Relaxed structures from a DFT study of the Σ7 (21-30)[0001] symmetric tilt grain boundary in hcp Ti

They can include metastable forms and reference structures, such as a clean host or a free molecule. Learned potentials proposed many of the starting structures, and made any amorphous part.

One form of the boundary (Ti62), relaxed in r2SCAN:
62
Lattice="4.6383 0 0 0 7.7672 0 0 0 29.8148" pbc="T T T"
Ti 3.479 6.643 0.694
Ti 1.16 0.545 0.905
Ti 3.479 3.89 1.501
Ti 1.16 5.517 2.068
Ti 3.479 1.099 2.53
Ti 1.16 2.796 2.74
Ti 3.479 6.121 3.693
Ti 1.16 7.725 3.85
Ti 3.479 3.379 4.199
Ti 1.16 4.965 5.28
Ti 3.479 0.736 5.391
Ti 1.16 2.252 5.449
Ti 3.479 3.437 6.789
Ti 3.479 6.061 6.789
Ti 1.16 7.481 6.789
Ti 1.16 2.252 8.13
Ti 3.479 0.736 8.188
Ti 1.16 4.965 8.299
Ti 3.479 3.379 9.38
Ti 1.16 7.725 9.729
Ti 3.479 6.121 9.886
Ti 1.16 2.796 10.839
Ti 3.479 1.099 11.049
Ti 1.16 5.517 11.511
Ti 3.479 3.89 12.078
Ti 1.16 0.545 12.674
Ti 3.479 6.643 12.885
Ti 1.16 3.354 13.599
Ti 3.479 1.678 13.97
Ti 1.16 6.089 14.516
Ti 3.479 4.413 14.888
Ti 1.16 1.124 15.602
Ti 3.479 7.222 15.812
Ti 1.16 3.878 16.409
Ti 3.479 2.251 16.975
Ti 1.16 6.668 17.437
Ti 3.479 4.971 17.648
Ti 1.16 1.646 18.6
Ti 3.479 0.042 18.757
Ti 1.16 4.388 19.106
Ti 3.479 2.802 20.188
Ti 1.16 7.031 20.298
Ti 3.479 5.515 20.356
Ti 3.479 0.287 21.697
Ti 1.16 1.707 21.697
Ti 1.16 4.33 21.697
Ti 3.479 5.515 23.038
Ti 1.16 7.031 23.096
Ti 3.479 2.802 23.206
Ti 1.16 4.388 24.287
Ti 3.479 0.042 24.636
Ti 1.16 1.646 24.794
Ti 3.479 4.971 25.746
Ti 1.16 6.668 25.957
Ti 3.479 2.251 26.418
Ti 1.16 3.878 26.985
Ti 3.479 7.222 27.582
Ti 1.16 1.124 27.792
Ti 3.479 4.413 28.506
Ti 1.16 6.089 28.878
Ti 3.479 1.678 29.424
Ti 1.16 3.354 29.795

One form of the boundary (Ti62), relaxed in r2SCAN:
62
Lattice="4.6383 0 0 0 7.7672 0 0 0 29.7068" pbc="T T T"
Ti 1.16 3.613 0.031
Ti 3.479 6.934 0.68
Ti 1.16 0.833 0.882
Ti 3.479 4.154 1.531
Ti 1.16 5.797 2.051
Ti 3.479 1.397 2.497
Ti 1.16 3.072 2.796
Ti 3.479 6.408 3.667
Ti 1.16 0.247 3.836
Ti 3.479 3.651 4.225
Ti 1.16 5.236 5.225
Ti 3.479 1.015 5.38
Ti 1.16 2.527 5.507
Ti 3.479 6.319 6.733
Ti 1.16 7.724 6.771
Ti 3.479 3.689 6.856
Ti 3.479 1.046 8.207
Ti 1.16 2.448 8.207
Ti 1.16 5.147 8.207
Ti 3.479 3.689 9.559
Ti 1.16 7.724 9.644
Ti 3.479 6.319 9.682
Ti 1.16 2.527 10.908
Ti 3.479 1.015 11.034
Ti 1.16 5.236 11.19
Ti 3.479 3.651 12.189
Ti 1.16 0.247 12.579
Ti 3.479 6.408 12.748
Ti 1.16 3.072 13.619
Ti 3.479 1.397 13.918
Ti 1.16 5.797 14.364
Ti 3.479 4.154 14.884
Ti 1.16 0.833 15.533
Ti 3.479 6.934 15.735
Ti 1.16 3.613 16.384
Ti 3.479 1.97 16.904
Ti 1.16 6.37 17.35
Ti 3.479 4.696 17.649
Ti 1.16 1.359 18.52
Ti 3.479 7.52 18.69
Ti 1.16 4.116 19.079
Ti 3.479 2.531 20.078
Ti 1.16 6.752 20.234
Ti 3.479 5.24 20.36
Ti 3.479 0.044 21.624
Ti 1.16 1.448 21.586
Ti 1.16 4.078 21.709
Ti 3.479 2.62 23.061
Ti 3.479 5.32 23.061
Ti 1.16 6.722 23.061
Ti 1.16 4.078 24.413
Ti 3.479 0.044 24.497
Ti 1.16 1.448 24.535
Ti 3.479 5.24 25.761
Ti 1.16 6.752 25.888
Ti 3.479 2.531 26.044
Ti 1.16 4.116 27.043
Ti 3.479 7.52 27.432
Ti 1.16 1.359 27.601
Ti 3.479 4.696 28.473
Ti 1.16 6.37 28.771
Ti 3.479 1.97 29.218

One form of the boundary (Ti58), relaxed in r2SCAN:
{"group": "P2_1/m", "cell": {"a": 4.638, "b": 27.792, "c": 7.767, "beta": 90.0}, "sites": [["Ti", "2e", 0.2461, 0.75, 0.8149], ["Ti", "2e", 0.2477, 0.25, 0.6577], ["Ti", "2e", 0.2578, 0.25, 0.0042], ["Ti", "4f", 0.2467, 0.6063, 0.1539], ["Ti", "4f", 0.2473, 0.1523, 0.9922], ["Ti", "4f", 0.2474, 0.6965, 0.4945], ["Ti", "4f", 0.2489, 0.0951, 0.2891], ["Ti", "4f", 0.2493, 0.0267, 0.5752], ["Ti", "4f", 0.2498, 0.5078, 0.2185], ["Ti", "4f", 0.25, 0.0536, 0.9235], ["Ti", "4f", 0.2503, 0.5474, 0.8568], ["Ti", "4f", 0.2503, 0.5841, 0.5094], ["Ti", "4f", 0.2513, 0.6491, 0.8115], ["Ti", "4f", 0.2514, 0.199, 0.3247], ["Ti", "4f", 0.2521, 0.1422, 0.6446], ["Ti", "4f", 0.2652, 0.7012, 0.156]]}

The boundary's supercell (Ti124), relaxed in r2SCAN:
124
Lattice="4.6383 7.7672 0 -4.6383 7.7672 0 0 0 29.7068" pbc="T T T"
Ti 1.158 3.616 0.032
Ti 1.158 11.38 0.031
Ti -1.159 6.936 0.676
Ti 3.477 6.93 0.681
Ti -3.484 8.601 0.884
Ti 1.161 8.604 0.882
Ti -1.161 4.151 1.529
Ti -1.161 11.925 1.53
Ti 1.163 13.567 2.05
Ti 1.156 5.799 2.053
Ti -1.161 9.162 2.494
Ti 3.475 9.166 2.498
Ti 1.157 3.074 2.795
Ti 1.155 10.843 2.797
Ti -1.162 6.409 3.673
Ti 3.478 6.409 3.662
Ti -3.477 8.018 3.836
Ti 1.161 8.016 3.836
Ti -1.172 3.652 4.225
Ti -1.173 11.417 4.226
Ti 1.161 5.238 5.227
Ti 1.158 13.005 5.229
Ti -1.159 8.783 5.381
Ti 3.479 8.78 5.379
Ti 1.163 2.528 5.507
Ti 1.165 10.294 5.506
Ti -1.165 6.321 6.735
Ti 3.474 6.321 6.733
Ti -3.48 7.725 6.771
Ti 1.156 7.724 6.772
Ti -1.147 3.69 6.854
Ti -1.148 11.456 6.855
Ti 1.155 2.45 8.207
Ti 1.159 5.151 8.207
Ti -1.162 8.817 8.207
Ti 3.476 8.817 8.206
Ti 1.155 10.217 8.206
Ti 1.159 12.918 8.207
Ti -1.164 3.688 9.559
Ti -3.481 7.724 9.641
Ti 1.158 7.725 9.643
Ti -1.164 11.455 9.559
Ti -1.16 6.32 9.68
Ti 3.478 6.32 9.68
Ti 1.156 2.527 10.908
Ti 1.155 10.295 10.906
Ti -1.162 8.78 11.035
Ti 3.478 8.781 11.034
Ti 1.155 5.238 11.185
Ti 1.156 13.006 11.187
Ti -1.155 3.65 12.188
Ti -1.152 11.418 12.189
Ti -3.482 8.013 12.577
Ti 1.157 8.018 12.578
Ti -1.159 6.409 12.749
Ti 3.476 6.409 12.746
Ti 1.161 3.077 13.616
Ti 1.162 10.838 13.62
Ti -1.16 9.164 13.917
Ti 3.483 9.163 13.919
Ti 1.16 5.798 14.367
Ti 1.157 13.564 14.359
Ti -1.158 4.154 14.884
Ti -1.158 11.919 14.885
Ti -3.477 8.604 15.535
Ti 1.159 8.598 15.529
Ti -1.161 6.93 15.735
Ti 3.484 6.933 15.737
Ti 1.161 3.609 16.384
Ti 1.161 11.383 16.383
Ti -1.163 1.967 16.903
Ti -1.156 9.735 16.907
Ti 1.161 6.372 17.348
Ti -3.475 6.368 17.352
Ti -1.157 12.46 17.649
Ti -1.155 4.691 17.65
Ti -3.478 9.125 18.516
Ti 1.162 9.125 18.526
Ti -1.161 7.519 18.69
Ti 3.477 7.517 18.69
Ti 1.173 4.117 19.08
Ti 1.172 11.882 19.078
Ti -1.158 2.53 20.082
Ti -1.161 10.296 20.08
Ti -3.479 6.755 20.233
Ti 1.159 6.751 20.234
Ti -1.165 5.24 20.359
Ti -1.163 13.007 20.36
Ti -1.156 7.81 21.625
Ti 3.48 7.81 21.624
Ti -3.474 9.214 21.587
Ti 1.165 9.214 21.588
Ti 1.148 4.078 21.708
Ti 1.147 11.844 21.708
Ti -1.159 2.616 23.061
Ti -1.155 5.317 23.06
Ti -3.476 6.718 23.059
Ti 1.162 6.718 23.061
Ti -1.159 10.384 23.061
Ti -1.155 13.084 23.061
Ti 1.164 4.079 24.413
Ti 1.164 11.846 24.413
Ti -1.158 7.809 24.496
Ti 3.481 7.81 24.495
Ti -3.478 9.214 24.533
Ti 1.16 9.214 24.534
Ti -1.155 5.239 25.76
Ti -1.156 13.007 25.762
Ti -3.478 6.753 25.887
Ti 1.162 6.754 25.888
Ti -1.156 2.529 26.04
Ti -1.155 10.297 26.039
Ti 1.152 4.116 27.043
Ti 1.155 11.884 27.042
Ti -1.157 7.516 27.432
Ti 3.482 7.521 27.431
Ti -3.476 9.125 27.599
Ti 1.159 9.126 27.603
Ti -1.162 4.696 28.473
Ti -1.161 12.458 28.47
Ti -3.483 6.372 28.772
Ti 1.16 6.37 28.771
Ti -1.157 1.97 29.213
Ti -1.16 9.736 29.22

The boundary's supercell (Ti122), relaxed in r2SCAN:
122
Lattice="4.6383 7.7672 0 -4.6383 7.7672 0 0 0 29.7068" pbc="T T T"
Ti 1.176 3.621 0.02
Ti 1.136 11.362 0.033
Ti 3.449 6.937 0.649
Ti -1.128 6.913 0.716
Ti 1.128 8.624 0.846
Ti -3.448 8.601 0.913
Ti -1.137 4.176 1.529
Ti -1.176 11.917 1.542
Ti 1.145 13.605 1.993
Ti 1.181 5.796 2.149
Ti -1.097 9.213 2.48
Ti 3.425 9.155 2.485
Ti 1.154 2.982 2.843
Ti 1.181 10.935 2.845
Ti -1.211 6.407 3.684
Ti 3.533 6.425 3.717
Ti -3.467 8.168 3.826
Ti 1.146 7.986 3.878
Ti -1.019 3.637 4.286
Ti -1.275 11.409 4.269
Ti 1.159 5.337 5.188
Ti 1.163 12.997 5.163
Ti -1.201 8.833 5.409
Ti 3.526 8.833 5.398
Ti 1.154 10.281 5.444
Ti 1.156 2.606 6.427
Ti -1.103 6.329 6.75
Ti -3.48 7.675 6.702
Ti 3.421 6.326 6.756
Ti 1.163 7.751 6.827
Ti -1.389 3.751 6.85
Ti -0.933 11.521 6.85
Ti 1.155 5.062 8.208
Ti -1.391 8.955 8.207
Ti 3.71 8.951 8.208
Ti 1.158 10.203 8.208
Ti 1.161 13.007 8.208
Ti -1.389 3.751 9.566
Ti 1.163 7.75 9.587
Ti -0.936 11.52 9.565
Ti -1.103 6.329 9.665
Ti 3.421 6.324 9.659
Ti -3.48 7.675 9.714
Ti 1.156 2.605 9.991
Ti -1.201 8.831 11.007
Ti 3.525 8.832 11.018
Ti 1.153 10.279 10.972
Ti 1.158 5.336 11.226
Ti 1.163 12.995 11.252
Ti -1.017 3.636 12.129
Ti -1.277 11.408 12.145
Ti 1.146 7.983 12.537
Ti -3.467 8.165 12.589
Ti -1.212 6.404 12.731
Ti 3.533 6.422 12.699
Ti 1.154 2.978 13.573
Ti 1.181 10.932 13.57
Ti -1.097 9.209 13.935
Ti 3.425 9.151 13.93
Ti 1.181 5.792 14.265
Ti 1.145 13.601 14.422
Ti -1.136 4.172 14.886
Ti -1.176 11.913 14.873
Ti -3.449 8.597 15.503
Ti 1.128 8.621 15.569
Ti -1.128 6.91 15.699
Ti 3.448 6.934 15.766
Ti 1.176 3.618 16.396
Ti 1.137 11.358 16.382
Ti -1.145 1.93 16.846
Ti -1.181 9.738 17.003
Ti 1.097 6.322 17.333
Ti -3.425 6.38 17.339
Ti -1.181 4.599 17.698
Ti -1.154 12.552 17.697
Ti 1.211 9.127 18.537
Ti -3.533 9.11 18.57
Ti 3.467 7.367 18.679
Ti -1.146 7.548 18.731
Ti 1.275 4.125 19.123
Ti 1.019 11.897 19.14
Ti -1.163 2.538 20.016
Ti -1.159 10.198 20.042
Ti -1.154 5.254 20.297
Ti -3.526 6.701 20.252
Ti 1.201 6.701 20.263
Ti -1.156 12.929 21.28
Ti 3.48 7.859 21.555
Ti -3.421 9.209 21.61
Ti 1.103 9.206 21.603
Ti 0.933 4.013 21.704
Ti -1.163 7.784 21.681
Ti 1.389 11.783 21.703
Ti -1.161 2.527 23.061
Ti -1.158 5.331 23.061
Ti -3.71 6.583 23.061
Ti 1.391 6.579 23.061
Ti -1.155 10.472 23.061
Ti 0.936 4.014 24.418
Ti -1.163 7.784 24.441
Ti 1.389 11.783 24.42
Ti -3.421 9.21 24.512
Ti 1.103 9.206 24.518
Ti 3.48 7.859 24.567
Ti -1.156 12.93 24.845
Ti -1.153 5.256 25.825
Ti -3.525 6.703 25.871
Ti 1.201 6.703 25.861
Ti -1.163 2.539 26.106
Ti -1.158 10.198 26.08
Ti 1.277 4.126 26.999
Ti 1.017 11.899 26.983
Ti 3.467 7.369 27.442
Ti -1.146 7.551 27.39
Ti -3.533 9.112 27.552
Ti 1.212 9.13 27.584
Ti -1.181 4.602 28.423
Ti -1.154 12.557 28.427
Ti 1.097 6.325 28.788
Ti -3.425 6.383 28.783
Ti -1.181 9.742 29.119
Ti -1.145 1.934 29.276

The cleaved cell (Ti62, net moment 6 μB), relaxed in r2SCAN:
62
Lattice="4.6383 0 0 0 7.7672 0 0 0 42.7068" pbc="T T F"
Ti 3.481 2.135 6.897
Ti 1.162 7.396 7.402
Ti 3.481 5.323 7.764
Ti 1.162 2.112 8.441
Ti 3.481 0.388 8.752
Ti 1.162 4.931 9.22
Ti 3.481 3.232 9.62
Ti 1.162 7.643 10.282
Ti 3.481 5.932 10.58
Ti 1.162 2.675 11.199
Ti 3.481 0.983 11.585
Ti 1.162 5.413 12.158
Ti 3.481 3.735 12.52
Ti 1.162 0.433 13.177
Ti 3.481 6.518 13.459
Ti 1.162 3.194 14.064
Ti 3.481 1.539 14.509
Ti 1.162 5.97 15.067
Ti 3.481 4.282 15.359
Ti 1.162 0.966 16.105
Ti 3.481 7.076 16.36
Ti 1.162 3.717 16.891
Ti 3.481 2.101 17.487
Ti 1.162 6.5 17.956
Ti 3.481 4.821 18.166
Ti 1.162 1.458 19.078
Ti 3.481 7.647 19.273
Ti 1.162 4.174 19.62
Ti 3.481 2.619 20.637
Ti 1.162 6.847 20.799
Ti 3.481 5.336 20.913
Ti 1.162 1.532 22.143
Ti 3.481 0.141 22.193
Ti 1.162 4.134 22.275
Ti 3.481 2.705 23.617
Ti 3.481 5.405 23.62
Ti 1.162 6.808 23.614
Ti 3.481 0.143 25.037
Ti 1.162 4.134 24.964
Ti 1.162 1.531 25.088
Ti 3.481 5.336 26.327
Ti 1.162 6.847 26.427
Ti 3.481 2.622 26.598
Ti 1.162 4.179 27.617
Ti 3.481 7.646 27.951
Ti 1.162 1.462 28.151
Ti 3.481 4.822 29.087
Ti 1.162 6.518 29.264
Ti 3.481 2.091 29.738
Ti 1.162 3.702 30.352
Ti 3.481 7.087 30.869
Ti 1.162 0.987 31.138
Ti 3.481 4.209 31.867
Ti 1.162 5.918 32.106
Ti 3.481 1.564 32.808
Ti 1.162 3.292 33.234
Ti 3.481 6.471 33.646
Ti 1.162 0.346 33.921
Ti 3.481 3.677 34.786
Ti 1.162 5.68 35.048
Ti 3.481 0.48 35.487
Ti 1.162 2.431 35.81

The cleaved cell (Ti62, net moment 3.1 μB), relaxed in r2SCAN:
62
Lattice="4.6383 0 0 0 7.7672 0 0 0 42.7068" pbc="T T F"
Ti 3.481 0.317 6.988
Ti 1.162 5.519 7.438
Ti 3.481 3.409 7.783
Ti 1.162 0.212 8.533
Ti 3.481 6.263 8.785
Ti 1.162 3.032 9.177
Ti 3.481 1.363 9.735
Ti 1.162 5.738 10.318
Ti 3.481 4.013 10.574
Ti 1.162 0.759 11.333
Ti 3.481 6.849 11.609
Ti 1.162 3.479 12.081
Ti 3.481 1.868 12.758
Ti 1.162 6.273 13.187
Ti 3.481 4.592 13.386
Ti 1.162 1.206 14.322
Ti 3.481 7.397 14.525
Ti 1.162 3.92 14.838
Ti 3.481 2.374 15.852
Ti 1.162 6.584 16.033
Ti 3.481 5.08 16.157
Ti 1.162 1.279 17.351
Ti 3.481 7.657 17.431
Ti 1.162 3.892 17.514
Ti 3.481 2.479 18.807
Ti 1.162 6.547 18.85
Ti 3.481 5.158 18.892
Ti 1.162 1.278 20.263
Ti 1.162 3.89 20.259
Ti 3.481 7.687 20.261
Ti 3.481 5.156 21.626
Ti 3.481 2.475 21.721
Ti 1.162 6.548 21.671
Ti 1.162 3.888 23
Ti 3.481 7.648 23.094
Ti 1.162 1.275 23.177
Ti 3.481 5.065 24.364
Ti 1.162 6.578 24.488
Ti 3.481 2.352 24.676
Ti 1.162 3.905 25.667
Ti 3.481 7.375 26.01
Ti 1.162 1.187 26.221
Ti 3.481 4.553 27.131
Ti 1.162 6.237 27.325
Ti 3.481 1.824 27.805
Ti 1.162 3.439 28.402
Ti 3.481 6.807 28.933
Ti 1.162 0.707 29.188
Ti 3.481 3.992 29.958
Ti 1.162 5.685 30.179
Ti 3.481 1.278 30.804
Ti 1.162 2.941 31.262
Ti 3.481 6.188 31.777
Ti 1.162 0.107 32.045
Ti 3.481 3.489 32.961
Ti 1.162 5.258 33.092
Ti 3.481 0.623 33.586
Ti 1.162 2.259 33.974
Ti 3.481 5.635 34.713
Ti 1.162 7.565 34.999
Ti 3.481 2.23 35.578
Ti 1.162 4.381 35.719

The cleaved cell (Ti62, net moment 5.6 μB), relaxed in r2SCAN under constraints:
62
Lattice="4.6383 0 0 0 7.7672 0 0 0 42.7068" pbc="T T F"
Ti 3.479 2.007 6.9
Ti 1.159 7.262 7.399
Ti 3.479 5.182 7.756
Ti 1.159 1.975 8.443
Ti 3.479 0.252 8.745
Ti 1.159 4.795 9.208
Ti 3.479 3.099 9.623
Ti 1.159 7.507 10.281
Ti 3.479 5.793 10.566
Ti 1.159 2.539 11.207
Ti 3.479 0.846 11.576
Ti 1.159 5.277 12.14
Ti 3.479 3.604 12.529
Ti 1.159 0.301 13.177
Ti 3.479 6.374 13.436
Ti 1.159 3.065 14.082
Ti 3.479 1.407 14.493
Ti 1.159 5.836 15.039
Ti 3.479 4.153 15.382
Ti 1.159 0.851 16.104
Ti 3.479 6.934 16.299
Ti 1.159 3.613 16.948
Ti 3.479 1.97 17.468
Ti 1.159 6.37 17.914
Ti 3.479 4.696 18.213
Ti 1.159 1.359 19.084
Ti 3.479 7.52 19.254
Ti 1.159 4.116 19.643
Ti 3.479 2.531 20.642
Ti 1.159 6.752 20.798
Ti 3.479 5.24 20.924
Ti 3.479 0.044 22.188
Ti 1.159 1.448 22.15
Ti 1.159 4.078 22.273
Ti 3.479 2.62 23.625
Ti 3.479 5.32 23.625
Ti 1.159 6.722 23.625
Ti 1.159 4.078 24.976
Ti 3.479 0.044 25.061
Ti 1.159 1.448 25.099
Ti 3.479 5.24 26.325
Ti 1.159 6.752 26.452
Ti 3.479 2.531 26.607
Ti 1.159 4.116 27.607
Ti 3.479 7.52 27.996
Ti 1.159 1.359 28.165
Ti 3.479 4.696 29.036
Ti 1.159 6.37 29.335
Ti 3.479 1.97 29.781
Ti 1.159 3.613 30.301
Ti 3.479 6.934 30.95
Ti 1.159 0.873 31.157
Ti 3.479 4.084 31.848
Ti 1.159 5.786 32.171
Ti 3.479 1.427 32.848
Ti 1.159 3.157 33.224
Ti 3.479 6.322 33.7
Ti 1.159 0.211 33.951
Ti 3.479 3.555 34.778
Ti 1.159 5.541 35.096
Ti 3.479 0.36 35.525
Ti 1.159 2.312 35.807

The cleaved cell (Ti62, net moment 2.9 μB), relaxed in r2SCAN under constraints:
62
Lattice="4.6383 0 0 0 7.7672 0 0 0 42.7068" pbc="T T F"
Ti 3.479 7.603 6.926
Ti 1.159 5.047 7.393
Ti 3.479 2.96 7.781
Ti 1.159 7.527 8.476
Ti 3.479 5.795 8.733
Ti 1.159 2.571 9.212
Ti 3.479 0.887 9.667
Ti 1.159 5.284 10.262
Ti 3.479 3.572 10.583
Ti 1.159 0.317 11.272
Ti 3.479 6.374 11.548
Ti 1.159 3.06 12.134
Ti 3.479 1.415 12.606
Ti 1.159 5.846 13.14
Ti 3.479 4.151 13.456
Ti 1.159 0.857 14.199
Ti 3.479 6.934 14.392
Ti 1.159 3.613 15.041
Ti 3.479 1.97 15.561
Ti 1.159 6.37 16.007
Ti 3.479 4.696 16.306
Ti 1.159 1.359 17.177
Ti 3.479 7.52 17.347
Ti 1.159 4.116 17.736
Ti 3.479 2.531 18.735
Ti 1.159 6.752 18.891
Ti 3.479 5.24 19.017
Ti 1.159 1.448 20.244
Ti 3.479 0.044 20.282
Ti 1.159 4.078 20.366
Ti 3.479 2.62 21.718
Ti 3.479 5.32 21.718
Ti 1.159 6.722 21.718
Ti 1.159 4.078 23.07
Ti 3.479 0.044 23.154
Ti 1.159 1.448 23.192
Ti 3.479 5.24 24.419
Ti 1.159 6.752 24.545
Ti 3.479 2.531 24.701
Ti 1.159 4.116 25.7
Ti 3.479 7.52 26.089
Ti 1.159 1.359 26.258
Ti 3.479 4.696 27.13
Ti 1.159 6.37 27.429
Ti 3.479 1.97 27.875
Ti 1.159 3.613 28.395
Ti 3.479 6.934 29.044
Ti 1.159 0.864 29.234
Ti 3.479 4.139 29.981
Ti 1.159 5.825 30.266
Ti 3.479 1.418 30.865
Ti 1.159 3.084 31.291
Ti 3.479 6.314 31.86
Ti 1.159 0.247 32.095
Ti 3.479 3.631 32.995
Ti 1.159 5.395 33.164
Ti 3.479 0.767 33.644
Ti 1.159 2.4 34.013
Ti 3.479 5.769 34.779
Ti 1.159 7.711 35.049
Ti 3.479 2.394 35.615
Ti 1.159 4.515 35.781

One form of the boundary (Ti62, net moment 2.2 μB), relaxed in r2SCAN:
62
Lattice="4.6383 0 0 0 7.7672 0 0 0 29.6946" pbc="T T T"
Ti 1.16 3.606 0.04
Ti 3.479 6.936 0.68
Ti 1.16 0.832 0.889
Ti 3.479 4.161 1.529
Ti 1.16 5.802 2.054
Ti 3.479 1.404 2.497
Ti 1.16 3.077 2.811
Ti 3.479 6.421 3.657
Ti 1.16 0.251 3.837
Ti 3.479 3.694 4.235
Ti 1.16 5.268 5.223
Ti 3.479 1.026 5.377
Ti 1.16 2.542 5.521
Ti 3.479 6.343 6.732
Ti 1.16 7.736 6.778
Ti 3.479 3.744 6.873
Ti 3.479 1.066 8.208
Ti 1.16 2.467 8.208
Ti 1.16 5.177 8.208
Ti 3.479 3.744 9.543
Ti 1.16 7.736 9.638
Ti 3.479 6.343 9.684
Ti 1.16 2.542 10.895
Ti 3.479 1.026 11.039
Ti 1.16 5.268 11.194
Ti 3.479 3.694 12.182
Ti 1.16 0.251 12.58
Ti 3.479 6.421 12.76
Ti 1.16 3.077 13.606
Ti 3.479 1.404 13.919
Ti 1.16 5.802 14.362
Ti 3.479 4.161 14.888
Ti 1.16 0.832 15.528
Ti 3.479 6.936 15.736
Ti 1.16 3.606 16.376
Ti 3.479 1.965 16.901
Ti 1.16 6.363 17.345
Ti 3.479 4.69 17.658
Ti 1.16 1.346 18.504
Ti 3.479 7.516 18.684
Ti 1.16 4.073 19.082
Ti 3.479 2.499 20.07
Ti 1.16 6.741 20.225
Ti 3.479 5.225 20.368
Ti 3.479 0.031 21.626
Ti 1.16 1.424 21.579
Ti 1.16 4.023 21.72
Ti 3.479 2.59 23.056
Ti 3.479 5.3 23.056
Ti 1.16 6.701 23.056
Ti 1.16 4.023 24.391
Ti 3.479 0.031 24.485
Ti 1.16 1.424 24.532
Ti 3.479 5.225 25.743
Ti 1.16 6.741 25.886
Ti 3.479 2.499 26.041
Ti 1.16 4.073 27.029
Ti 3.479 7.516 27.427
Ti 1.16 1.346 27.607
Ti 3.479 4.69 28.453
Ti 1.16 6.363 28.766
Ti 3.479 1.965 29.21

One form of the boundary (Ti58, net moment 3.2 μB), relaxed in r2SCAN:
{"group": "Pmmn", "origin": 2, "cell": {"a": 4.638, "b": 27.794, "c": 7.767}, "sites": [["Ti", "2a", 0.25, 0.25, 0.8167], ["Ti", "2b", 0.25, 0.75, 0.0025], ["Ti", "2b", 0.25, 0.75, 0.6554], ["Ti", "4e", 0.25, 0.0074, 0.2187], ["Ti", "4e", 0.25, 0.0477, 0.8578], ["Ti", "4e", 0.25, 0.0834, 0.5095], ["Ti", "4e", 0.25, 0.1062, 0.1593], ["Ti", "4e", 0.25, 0.1489, 0.8117], ["Ti", "4e", 0.25, 0.1965, 0.4963], ["Ti", "4e", 0.25, 0.2017, 0.1614], ["Ti", "4e", 0.25, 0.5263, 0.5759], ["Ti", "4e", 0.25, 0.5539, 0.9231], ["Ti", "4e", 0.25, 0.5952, 0.2902], ["Ti", "4e", 0.25, 0.6424, 0.642], ["Ti", "4e", 0.25, 0.6526, 0.9921], ["Ti", "4e", 0.25, 0.6993, 0.3243]]}

One form of the boundary (Ti62, net moment 1.3 μB), relaxed in r2SCAN:
62
Lattice="4.6383 0 0 0 7.7672 0 0 0 29.7822" pbc="T T T"
Ti 3.479 6.65 0.7
Ti 1.16 0.549 0.908
Ti 3.479 3.893 1.499
Ti 1.16 5.518 2.071
Ti 3.479 1.108 2.53
Ti 1.16 2.8 2.751
Ti 3.479 6.132 3.695
Ti 1.16 7.727 3.846
Ti 3.479 3.416 4.2
Ti 1.16 4.989 5.271
Ti 3.479 0.747 5.388
Ti 1.16 2.257 5.457
Ti 3.479 3.488 6.786
Ti 3.479 6.071 6.786
Ti 1.16 7.482 6.786
Ti 1.16 2.257 8.116
Ti 3.479 0.747 8.185
Ti 1.16 4.989 8.301
Ti 3.479 3.416 9.372
Ti 1.16 7.727 9.727
Ti 3.479 6.132 9.878
Ti 1.16 2.8 10.821
Ti 3.479 1.108 11.042
Ti 1.16 5.518 11.502
Ti 3.479 3.893 12.073
Ti 1.16 0.549 12.665
Ti 3.479 6.65 12.873
Ti 1.16 3.349 13.588
Ti 3.479 1.679 13.964
Ti 1.16 6.088 14.5
Ti 3.479 4.418 14.876
Ti 1.16 1.117 15.591
Ti 3.479 7.218 15.799
Ti 1.16 3.874 16.391
Ti 3.479 2.249 16.962
Ti 1.16 6.659 17.421
Ti 3.479 4.967 17.643
Ti 1.16 1.635 18.586
Ti 3.479 0.041 18.737
Ti 1.16 4.351 19.091
Ti 3.479 2.778 20.163
Ti 3.479 5.51 20.348
Ti 1.16 7.021 20.279
Ti 3.479 0.286 21.677
Ti 1.16 1.696 21.677
Ti 1.16 4.279 21.677
Ti 3.479 5.51 23.007
Ti 1.16 7.021 23.076
Ti 3.479 2.778 23.192
Ti 1.16 4.351 24.264
Ti 3.479 0.041 24.618
Ti 1.16 1.635 24.769
Ti 3.479 4.967 25.712
Ti 1.16 6.659 25.933
Ti 3.479 2.249 26.393
Ti 1.16 3.874 26.964
Ti 3.479 7.218 27.556
Ti 1.16 1.117 27.764
Ti 3.479 4.418 28.479
Ti 1.16 6.088 28.855
Ti 3.479 1.679 29.391
Ti 1.16 3.349 29.767

The cleaved cell (Ti58, net moment 8.8 μB), relaxed in r2SCAN under constraints:
58
Lattice="4.6383 0 0 0 7.7672 0 0 0 40.7943" pbc="T T F"
Ti 1.16 7.339 6.957
Ti 3.48 4.785 7.422
Ti 1.16 2.715 7.838
Ti 3.48 7.266 8.504
Ti 1.16 5.534 8.77
Ti 3.48 2.305 9.282
Ti 1.16 0.618 9.698
Ti 3.48 5.016 10.282
Ti 1.16 3.32 10.661
Ti 3.48 0.049 11.293
Ti 1.16 6.108 11.583
Ti 3.48 2.788 12.223
Ti 1.16 1.13 12.616
Ti 3.48 5.567 13.142
Ti 1.16 3.905 13.562
Ti 3.48 0.574 14.195
Ti 1.16 6.651 14.447
Ti 3.48 3.32 15.153
Ti 1.16 1.681 15.499
Ti 3.48 6.069 15.977
Ti 1.16 4.473 16.504
Ti 3.48 1.105 17.097
Ti 1.16 7.17 17.27
Ti 3.48 3.81 18.089
Ti 1.16 2.254 18.418
Ti 3.48 6.53 18.725
Ti 1.16 4.987 19.731
Ti 3.48 1.463 19.911
Ti 1.16 7.706 20.014
Ti 3.48 3.912 21.235
Ti 1.16 2.519 21.312
Ti 3.48 6.514 21.379
Ti 1.16 0.019 22.721
Ti 3.48 1.424 22.721
Ti 1.16 5.091 22.721
Ti 1.16 2.519 24.129
Ti 3.48 6.514 24.062
Ti 3.48 3.912 24.207
Ti 1.16 7.706 25.428
Ti 3.48 1.463 25.531
Ti 1.16 4.987 25.71
Ti 3.48 6.53 26.716
Ti 1.16 2.254 27.024
Ti 3.48 3.81 27.353
Ti 1.16 7.17 28.171
Ti 3.48 1.105 28.345
Ti 1.16 4.473 28.937
Ti 3.48 6.069 29.465
Ti 1.16 1.624 29.918
Ti 3.48 3.276 30.226
Ti 1.16 6.683 31.148
Ti 3.48 0.638 31.255
Ti 1.16 3.858 31.739
Ti 3.48 5.441 32.158
Ti 1.16 1.135 32.848
Ti 3.48 2.992 33.167
Ti 1.16 5.418 33.764
Ti 3.48 7.536 33.837
